Relaxed structures from a DFT study of C2H4 adsorbed on Mo/N-terminated β-Mo2N(001)

They can include metastable forms and reference structures, such as a clean host or a free molecule. Learned potentials proposed many of the starting structures, and made any amorphous part.

A slab (C2H4Mo72N36), relaxed in rev-vdW-DF2 with the first 72 atoms held:
114
Lattice="12.0037 0 0 -3.0009 9.0027 0 0 0 25" pbc="T T F"
Mo 1.511 1.5 6
Mo 7.512 1.5 6
Mo -1.49 4.501 6
Mo 4.511 4.501 6
Mo 1.51 7.502 6
Mo 7.512 7.502 6
N 0.01 0 6.094
N 6.012 0 6.094
N 3.011 3.001 6.094
N 9.013 3.001 6.094
N 0.01 6.002 6.094
N 6.012 6.002 6.094
Mo 4.511 1.5 6.188
Mo 10.513 1.5 6.188
Mo 1.511 4.501 6.188
Mo 7.512 4.501 6.188
Mo -1.49 7.502 6.188
Mo 4.511 7.502 6.188
Mo 3.011 0 7.997
Mo 9.013 0 7.997
Mo 0.01 3.001 7.997
Mo 6.012 3.001 7.997
Mo 3.011 6.002 7.997
Mo 9.013 6.002 7.997
N 1.511 1.5 8.091
N 7.512 1.5 8.091
N -1.49 4.501 8.091
N 4.511 4.501 8.091
N 1.51 7.502 8.091
N 7.512 7.502 8.091
Mo 0.01 0 8.185
Mo 6.012 0 8.185
Mo 3.011 3.001 8.185
Mo 9.013 3.001 8.185
Mo 0.01 6.002 8.185
Mo 6.012 6.002 8.185
Mo 4.511 1.5 9.993
Mo 10.513 1.5 9.993
Mo 1.511 4.501 9.993
Mo 7.512 4.501 9.993
Mo -1.49 7.502 9.993
Mo 4.511 7.502 9.993
N 3.011 0 10.088
N 9.013 0 10.088
N 0.01 3.001 10.088
N 6.012 3.001 10.088
N 3.011 6.002 10.088
N 9.013 6.002 10.088
Mo 1.511 1.5 10.182
Mo 7.512 1.5 10.182
Mo -1.49 4.501 10.182
Mo 4.511 4.501 10.182
Mo 1.51 7.502 10.182
Mo 7.512 7.502 10.182
Mo 0.01 0 11.99
Mo 6.012 0 11.99
Mo 3.011 3.001 11.99
Mo 9.013 3.001 11.99
Mo 0.01 6.002 11.99
Mo 6.012 6.002 11.99
N 4.511 1.5 12.084
N 10.513 1.5 12.084
N 1.511 4.501 12.084
N 7.512 4.501 12.084
N -1.49 7.502 12.084
N 4.511 7.502 12.084
Mo 3.011 0 12.178
Mo 9.013 0 12.178
Mo 0.01 3.001 12.178
Mo 6.012 3.001 12.178
Mo 3.011 6.002 12.178
Mo 9.013 6.002 12.178
N 5.998 0.014 14.06
N 3.014 3.004 14.055
N 9.018 2.987 14.062
Mo -1.49 4.487 14.14
Mo 4.512 4.514 14.141
N 0.007 5.998 14.055
N 6.007 6.015 14.062
N -2.977 8.988 14.06
Mo 1.528 1.482 14.16
Mo 7.531 1.505 14.178
Mo 7.512 4.501 14.233
Mo 1.495 7.518 14.16
Mo 7.495 7.497 14.178
Mo 4.483 1.487 14.261
Mo 10.51 1.475 14.25
Mo 1.511 4.502 14.255
Mo -1.462 7.516 14.261
Mo 4.514 7.528 14.25
Mo 3.011 0 15.983
Mo 0.026 2.979 15.97
Mo 6.05 3.077 16.012
Mo 8.976 5.925 16.012
Mo 2.995 6.023 15.971
Mo 6.011 9.001 16.008
Mo -0.001 0.01 16.054
Mo 2.956 2.987 16.051
Mo 8.97 3.097 16.1
Mo 6.055 5.907 16.1
Mo 0.064 6.018 16.051
Mo 3.021 8.996 16.054
N 1.506 1.467 16.349
N 7.52 1.49 16.316
N -1.391 4.495 16.251
N 4.412 4.509 16.252
N 1.515 7.537 16.349
N 7.506 7.513 16.316
C 6.774 4.544 17.771
C 8.252 4.457 17.775
H 6.266 3.574 18.085
H 8.758 5.432 18.079
H 8.732 3.728 18.47
H 6.291 5.285 18.454

A slab (C2H4Mo72N36), relaxed in rev-vdW-DF2 with the first 72 atoms held:
114
Lattice="12.0037 0 0 -3.0009 9.0027 0 0 0 25" pbc="T T F"
Mo 1.511 1.5 6
Mo 7.512 1.5 6
Mo -1.49 4.501 6
Mo 4.511 4.501 6
Mo 1.51 7.502 6
Mo 7.512 7.502 6
N 0.01 0 6.094
N 6.012 0 6.094
N 3.011 3.001 6.094
N 9.013 3.001 6.094
N 0.01 6.002 6.094
N 6.012 6.002 6.094
Mo 4.511 1.5 6.188
Mo 10.513 1.5 6.188
Mo 1.511 4.501 6.188
Mo 7.512 4.501 6.188
Mo -1.49 7.502 6.188
Mo 4.511 7.502 6.188
Mo 3.011 0 7.997
Mo 9.013 0 7.997
Mo 0.01 3.001 7.997
Mo 6.012 3.001 7.997
Mo 3.011 6.002 7.997
Mo 9.013 6.002 7.997
N 1.511 1.5 8.091
N 7.512 1.5 8.091
N -1.49 4.501 8.091
N 4.511 4.501 8.091
N 1.51 7.502 8.091
N 7.512 7.502 8.091
Mo 0.01 0 8.185
Mo 6.012 0 8.185
Mo 3.011 3.001 8.185
Mo 9.013 3.001 8.185
Mo 0.01 6.002 8.185
Mo 6.012 6.002 8.185
Mo 4.511 1.5 9.993
Mo 10.513 1.5 9.993
Mo 1.511 4.501 9.993
Mo 7.512 4.501 9.993
Mo -1.49 7.502 9.993
Mo 4.511 7.502 9.993
N 3.011 0 10.088
N 9.013 0 10.088
N 0.01 3.001 10.088
N 6.012 3.001 10.088
N 3.011 6.002 10.088
N 9.013 6.002 10.088
Mo 1.511 1.5 10.182
Mo 7.512 1.5 10.182
Mo -1.49 4.501 10.182
Mo 4.511 4.501 10.182
Mo 1.51 7.502 10.182
Mo 7.512 7.502 10.182
Mo 0.01 0 11.99
Mo 6.012 0 11.99
Mo 3.011 3.001 11.99
Mo 9.013 3.001 11.99
Mo 0.01 6.002 11.99
Mo 6.012 6.002 11.99
N 4.511 1.5 12.084
N 10.513 1.5 12.084
N 1.511 4.501 12.084
N 7.512 4.501 12.084
N -1.49 7.502 12.084
N 4.511 7.502 12.084
Mo 3.011 0 12.178
Mo 9.013 0 12.178
Mo 0.01 3.001 12.178
Mo 6.012 3.001 12.178
Mo 3.011 6.002 12.178
Mo 9.013 6.002 12.178
N 9.008 2.998 14.049
N 6.009 -0.001 14.069
N 3.01 3.003 14.06
Mo -1.493 4.495 14.114
N 0.002 6.002 14.053
N 6.011 6.007 14.054
N -2.99 9 14.061
Mo 1.525 1.486 14.156
Mo 7.534 1.509 14.173
Mo 4.512 4.496 14.159
Mo 7.467 4.484 14.227
Mo 1.519 7.495 14.166
Mo 7.531 7.491 14.17
Mo 4.512 1.509 14.27
Mo 10.507 1.498 14.263
Mo 1.495 4.497 14.259
Mo -1.469 7.523 14.252
Mo 4.515 7.518 14.264
Mo 9.017 0.014 16.003
Mo 0.024 2.98 15.98
Mo 5.983 2.992 15.966
Mo 3.008 5.995 15.982
Mo 5.979 6.048 16.043
Mo 0.051 6.05 16.049
Mo 0.014 8.996 15.98
Mo 0.004 0.022 16.055
Mo 6.009 0.002 16.067
Mo 2.976 3.027 16.058
Mo 8.941 3.084 16.086
Mo 8.978 5.923 16.118
N -1.386 4.482 16.214
N 1.537 1.478 16.337
N 7.5 1.506 16.328
N 4.51 4.505 16.325
N 7.503 7.529 16.323
N 1.538 7.518 16.352
C 8.413 4.517 17.916
H 8.986 3.567 18.171
H 7.366 4.428 18.232
C 9.11 5.735 18.31
H -1.868 5.643 18.678
H 8.523 6.49 18.842

A slab (C2H4Mo72N36), relaxed in rev-vdW-DF2 with the first 72 atoms held:
114
Lattice="12.0037 0 0 -3.0009 9.0027 0 0 0 25" pbc="T T F"
Mo 1.511 1.5 6
Mo 7.512 1.5 6
Mo -1.49 4.501 6
Mo 4.511 4.501 6
Mo 1.51 7.502 6
Mo 7.512 7.502 6
N 0.01 0 6.094
N 6.012 0 6.094
N 3.011 3.001 6.094
N 9.013 3.001 6.094
N 0.01 6.002 6.094
N 6.012 6.002 6.094
Mo 4.511 1.5 6.189
Mo 10.513 1.5 6.189
Mo 1.511 4.501 6.189
Mo 7.512 4.501 6.189
Mo -1.49 7.502 6.189
Mo 4.511 7.502 6.189
Mo 3.011 0 7.997
Mo 9.013 0 7.997
Mo 0.01 3.001 7.997
Mo 6.012 3.001 7.997
Mo 3.011 6.002 7.997
Mo 9.013 6.002 7.997
N 1.511 1.5 8.091
N 7.512 1.5 8.091
N -1.49 4.501 8.091
N 4.511 4.501 8.091
N 1.51 7.502 8.091
N 7.512 7.502 8.091
Mo 0.01 0 8.185
Mo 6.012 0 8.185
Mo 3.011 3.001 8.185
Mo 9.013 3.001 8.185
Mo 0.01 6.002 8.185
Mo 6.012 6.002 8.185
Mo 4.511 1.5 9.993
Mo 10.513 1.5 9.993
Mo 1.511 4.501 9.993
Mo 7.512 4.501 9.993
Mo -1.49 7.502 9.993
Mo 4.511 7.502 9.993
N 3.011 0 10.088
N 9.013 0 10.088
N 0.01 3.001 10.088
N 6.012 3.001 10.088
N 3.011 6.002 10.088
N 9.013 6.002 10.088
Mo 1.511 1.5 10.182
Mo 7.512 1.5 10.182
Mo -1.49 4.501 10.182
Mo 4.511 4.501 10.182
Mo 1.51 7.502 10.182
Mo 7.512 7.502 10.182
Mo 0.01 0 11.99
Mo 6.012 0 11.99
Mo 3.011 3.001 11.99
Mo 9.013 3.001 11.99
Mo 0.01 6.002 11.99
Mo 6.012 6.002 11.99
N 4.511 1.5 12.084
N 10.513 1.5 12.084
N 1.511 4.501 12.084
N 7.512 4.501 12.084
N -1.49 7.502 12.084
N 4.511 7.502 12.084
Mo 3.011 0 12.178
Mo 9.013 0 12.178
Mo 0.01 3.001 12.178
Mo 6.012 3.001 12.178
Mo 3.011 6.002 12.178
Mo 9.013 6.002 12.178
N 0.012 0.001 14.03
N 6.014 0 14.06
N 3.013 2.995 14.069
N 9.011 3.008 14.064
N 0.017 5.99 14.055
N 6.013 6.002 14.057
Mo 7.535 7.515 14.121
Mo 1.475 1.476 14.174
Mo 7.501 1.512 14.163
Mo 4.508 4.507 14.17
Mo 10.499 4.511 14.183
Mo 1.511 7.508 14.158
Mo 4.505 1.489 14.268
Mo 10.514 1.512 14.267
Mo 1.505 4.48 14.265
Mo 7.505 4.5 14.261
Mo -1.473 7.494 14.253
Mo 4.528 7.511 14.26
Mo 3.036 0.012 15.979
Mo 8.995 0.022 15.97
Mo 0.013 2.992 15.996
Mo 6.007 3.007 15.977
Mo 0.039 5.964 16.041
Mo 3.017 6.008 15.977
Mo 9.053 6.083 16.037
Mo 3.02 2.998 16.066
Mo 9.009 3 16.055
Mo 5.976 5.95 16.056
Mo 3.031 8.984 16.057
N 7.418 7.506 16.206
Mo -2.921 8.899 16.175
N 1.52 1.499 16.314
N 7.492 1.517 16.339
N -1.491 4.494 16.343
N 1.51 7.498 16.324
N 4.485 4.484 16.355
C -2.447 7.582 17.983
H 9.012 6.598 18.139
H -1.408 7.505 18.321
C 8.805 8.76 18.378
H 7.764 8.639 18.688
H 0.344 0.529 18.933

A slab (C2H4Mo72N36), relaxed in rev-vdW-DF2 with the first 72 atoms held:
114
Lattice="12.0037 0 0 -3.0009 9.0027 0 0 0 25" pbc="T T F"
Mo 1.511 1.5 6
Mo 7.512 1.5 6
Mo -1.49 4.501 6
Mo 4.511 4.501 6
Mo 1.51 7.502 6
Mo 7.512 7.502 6
N 0.01 0 6.094
N 6.012 0 6.094
N 3.011 3.001 6.094
N 9.013 3.001 6.094
N 0.01 6.002 6.094
N 6.012 6.002 6.094
Mo 4.511 1.5 6.188
Mo 10.513 1.5 6.188
Mo 1.511 4.501 6.188
Mo 7.512 4.501 6.188
Mo -1.49 7.502 6.188
Mo 4.511 7.502 6.188
Mo 3.011 0 7.997
Mo 9.013 0 7.997
Mo 0.01 3.001 7.997
Mo 6.012 3.001 7.997
Mo 3.011 6.002 7.997
Mo 9.013 6.002 7.997
N 1.511 1.5 8.091
N 7.512 1.5 8.091
N -1.49 4.501 8.091
N 4.511 4.501 8.091
N 1.51 7.502 8.091
N 7.512 7.502 8.091
Mo 0.01 0 8.185
Mo 6.012 0 8.185
Mo 3.011 3.001 8.185
Mo 9.013 3.001 8.185
Mo 0.01 6.002 8.185
Mo 6.012 6.002 8.185
Mo 4.511 1.5 9.993
Mo 10.513 1.5 9.993
Mo 1.511 4.501 9.993
Mo 7.512 4.501 9.993
Mo -1.49 7.502 9.993
Mo 4.511 7.502 9.993
N 3.011 0 10.088
N 9.013 0 10.088
N 0.01 3.001 10.088
N 6.012 3.001 10.088
N 3.011 6.002 10.088
N 9.013 6.002 10.088
Mo 1.511 1.5 10.182
Mo 7.512 1.5 10.182
Mo -1.49 4.501 10.182
Mo 4.511 4.501 10.182
Mo 1.51 7.502 10.182
Mo 7.512 7.502 10.182
Mo 0.01 0 11.99
Mo 6.012 0 11.99
Mo 3.011 3.001 11.99
Mo 9.013 3.001 11.99
Mo 0.01 6.002 11.99
Mo 6.012 6.002 11.99
N 4.511 1.5 12.084
N 10.513 1.5 12.084
N 1.511 4.501 12.084
N 7.512 4.501 12.084
N -1.49 7.502 12.084
N 4.511 7.502 12.084
Mo 3.011 0 12.178
Mo 9.013 0 12.178
Mo 0.01 3.001 12.178
Mo 6.012 3.001 12.178
Mo 3.011 6.002 12.178
Mo 9.013 6.002 12.178
N 9.008 2.998 14.049
N 6.009 -0.001 14.069
N 3.01 3.002 14.06
Mo -1.493 4.495 14.116
N 0.001 6.002 14.053
N 6.011 6.007 14.054
N -2.99 9 14.061
Mo 1.526 1.486 14.156
Mo 7.535 1.508 14.172
Mo 4.512 4.496 14.159
Mo 7.467 4.483 14.227
Mo 1.519 7.495 14.166
Mo 7.531 7.491 14.17
Mo 4.511 1.509 14.27
Mo 10.507 1.499 14.263
Mo 1.495 4.497 14.259
Mo -1.469 7.523 14.253
Mo 4.515 7.518 14.264
Mo 9.017 0.014 16.003
Mo 0.024 2.98 15.981
Mo 5.984 2.992 15.966
Mo 0.05 6.05 16.049
Mo 3.008 5.995 15.983
Mo 5.979 6.048 16.043
Mo 0.014 8.995 15.98
Mo 0.004 0.022 16.055
Mo 6.01 0.002 16.066
Mo 2.976 3.028 16.058
Mo 8.942 3.085 16.087
Mo 8.978 5.923 16.119
N -1.386 4.483 16.216
N 1.537 1.478 16.337
N 7.5 1.506 16.327
N 4.51 4.505 16.325
N 7.503 7.529 16.322
N 1.538 7.518 16.352
C 8.41 4.516 17.916
H 8.984 3.566 18.17
H 7.364 4.426 18.234
C 9.107 5.734 18.311
H -1.872 5.643 18.681
H 8.517 6.487 18.843
